Relaxed structures: F-43m ZnSe(110) on P4/nmm NdOBr(001)

3 cells of ZnSe(110) on 4 of NdOBr(001), with [001] along [110]; the film is strained by +1.4% and −4.4% in the plane and +0.6% along its normal. The learned potential PET-MAD placed the film on the substrate, for up to three pairs of terminations. DFT then relaxed up to 6 Å on each side of the interface, with the rest of the substrate held and the rest of the film rigid, and the same atoms of each slab alone.

The interface (24 Br, 24 Nd, 24 O, 30 Se and 30 Zn atoms), relaxed in r2SCAN+rVV10:
132
Lattice="4.0469 4.0469 0 -8.0938 8.0938 0 0 0 56" pbc="T T F"
Br -2.025 4.049 6.79
Br 2.022 4.049 6.79
Br -6.072 8.096 6.79
Br -2.025 8.096 6.79
Nd 0.001 2.024 8.418
Nd -4.046 6.071 8.418
Nd 0.001 6.071 8.418
Nd -4.046 10.118 8.418
O -2.019 2.025 9.654
O -4.043 4.048 9.656
O 0.004 4.048 9.656
O -6.066 6.071 9.654
O -2.019 6.071 9.654
O -8.09 8.095 9.656
O -4.043 8.095 9.656
O -6.066 10.118 9.654
Nd -2.022 4.049 10.897
Nd 2.025 4.049 10.897
Nd -6.069 8.096 10.897
Nd -2.022 8.096 10.897
Br 0 2.023 12.431
Br -4.047 6.07 12.431
Br 0 6.07 12.431
Br -4.047 10.117 12.431
Br -2.023 4.047 14.542
Br 2.023 4.047 14.542
Br -6.07 8.094 14.542
Br -2.023 8.094 14.542
Nd 0 2.023 16.057
Nd -4.047 6.07 16.057
Nd 0 6.07 16.057
Nd -4.047 10.117 16.057
O 0 0 17.237
O -2.023 2.023 17.237
O 2.023 2.023 17.237
O -4.047 4.047 17.237
O 0 4.047 17.237
O -6.07 6.07 17.237
O -2.023 6.07 17.237
O -4.047 8.094 17.237
Nd -2.023 4.047 18.417
Nd 2.023 4.047 18.417
Nd -6.07 8.094 18.417
Nd -2.023 8.094 18.417
Br 0 2.023 19.931
Br -4.047 6.07 19.931
Br 0 6.07 19.931
Br -4.047 10.117 19.931
Br -2.023 4.047 22.043
Br 2.023 4.047 22.043
Br -6.07 8.094 22.043
Br -2.023 8.094 22.043
Nd 0 2.022 23.574
Nd -4.048 6.069 23.567
Nd -0.001 6.065 23.561
Nd -4.051 10.116 23.561
O 4.044 4.043 24.75
O -2.02 6.066 24.745
O 2.02 6.067 24.75
O -4.051 8.096 24.745
O 0 8.086 24.737
O -2.031 10.117 24.737
O 2.024 2.022 24.756
O 0 4.047 24.756
Nd -2.028 4.043 25.926
Nd 2.023 4.046 25.928
Nd -6.073 8.088 25.926
Nd -2.024 8.093 25.913
Br -4.07 6.046 27.448
Br -0.016 2.007 27.509
Br 0.001 6.094 27.568
Br -4.022 10.117 27.568
Se -1.054 3.685 30.767
Se -6.433 9.062 30.766
Se -3.71 6.407 30.883
Zn -0.541 1.482 31.422
Zn -3.238 4.186 31.484
Zn -5.931 6.878 31.484
Zn -0.174 4.549 32.854
Zn -5.569 9.944 32.854
Se 2.238 4.262 32.99
Se -0.451 6.956 33.034
Zn -2.856 7.261 32.958
Se -3.162 9.667 33.034
Zn -0.824 1.201 35.006
Se -1.097 3.61 34.956
Zn -3.496 3.898 35.026
Se -3.819 6.298 34.998
Zn -6.22 6.621 35.027
Se -6.508 9.021 34.956
Se 2.245 4.269 36.999
Zn -0.151 4.571 36.999
Se -0.453 6.967 36.999
Zn -2.849 7.269 36.999
Se -3.151 9.665 36.999
Zn -5.547 9.967 36.999
Zn -0.826 1.199 39.007
Se -1.127 3.595 39.007
Zn -3.524 3.897 39.007
Se -3.825 6.293 39.007
Zn -6.222 6.595 39.007
Se -6.523 8.991 39.007
Se 2.245 4.269 41.015
Zn -0.151 4.571 41.014
Se -0.453 6.967 41.015
Zn -2.849 7.269 41.014
Se -3.151 9.665 41.015
Zn -5.547 9.967 41.014
Zn -0.826 1.199 43.022
Se -1.127 3.595 43.022
Zn -3.524 3.897 43.022
Se -3.825 6.293 43.022
Zn -6.222 6.595 43.022
Se -6.523 8.991 43.022
Zn -0.137 4.578 44.997
Zn -2.835 7.276 44.997
Zn -5.533 9.974 44.997
Se 2.264 4.282 45.05
Se -0.433 6.98 45.05
Se -3.131 9.678 45.05
Se -1.128 3.586 46.999
Se -3.825 6.284 46.999
Se -6.523 8.982 46.999
Zn -0.835 1.181 47.128
Zn -3.533 3.879 47.128
Zn -6.231 6.577 47.128
Zn 0.147 4.858 48.542
Zn -2.551 7.556 48.542
Zn -5.249 10.254 48.542
Se 2.341 4.353 49.212
Se -0.357 7.051 49.212
Se -3.055 9.749 49.212

The strained slab of F-43m ZnSe(110) alone (30 Se and 30 Zn atoms), relaxed in r2SCAN+rVV10:
60
Lattice="4.0469 4.0469 0 -8.0938 8.0938 0 0 0 32" pbc="T T F"
Se -1.04 3.679 6.798
Se -3.738 6.376 6.798
Se -6.436 9.074 6.798
Zn -0.535 1.486 7.469
Zn -3.233 4.184 7.468
Zn -5.931 6.882 7.469
Zn -0.169 4.553 8.882
Zn -2.868 7.251 8.882
Zn -5.566 9.949 8.882
Se 2.236 4.26 9.012
Se -0.462 6.957 9.012
Se -3.16 9.656 9.012
Zn -0.822 1.204 11.015
Se -1.118 3.605 10.96
Zn -3.519 3.901 11.014
Se -3.816 6.303 10.96
Zn -6.218 6.6 11.015
Se -6.514 9.002 10.96
Se 2.233 4.265 12.99
Zn -0.163 4.567 12.989
Se -0.465 6.963 12.99
Zn -2.861 7.265 12.989
Se -3.163 9.661 12.99
Zn -5.559 9.963 12.989
Zn -0.838 1.195 14.997
Se -1.14 3.591 14.998
Zn -3.536 3.893 14.997
Se -3.837 6.288 14.998
Zn -6.234 6.59 14.997
Se -6.535 8.986 14.998
Se 2.233 4.265 17.005
Zn -0.163 4.567 17.005
Se -0.465 6.963 17.005
Zn -2.861 7.265 17.005
Se -3.163 9.661 17.005
Zn -5.559 9.963 17.005
Zn -0.838 1.195 19.012
Se -1.14 3.591 19.013
Zn -3.536 3.893 19.012
Se -3.837 6.288 19.013
Zn -6.234 6.59 19.012
Se -6.535 8.986 19.013
Se 2.252 4.278 21.041
Zn -0.149 4.574 20.987
Se -0.446 6.975 21.041
Zn -2.847 7.272 20.987
Se -3.143 9.673 21.041
Zn -5.545 9.97 20.987
Se -1.14 3.582 22.989
Se -3.838 6.28 22.989
Se -6.536 8.978 22.989
Zn -0.847 1.177 23.119
Zn -3.545 3.875 23.119
Zn -6.243 6.573 23.119
Zn 0.135 4.854 24.532
Zn -2.563 7.552 24.532
Zn -5.261 10.25 24.532
Se 2.329 4.349 25.202
Se -0.369 7.047 25.202
Se -3.067 9.745 25.202
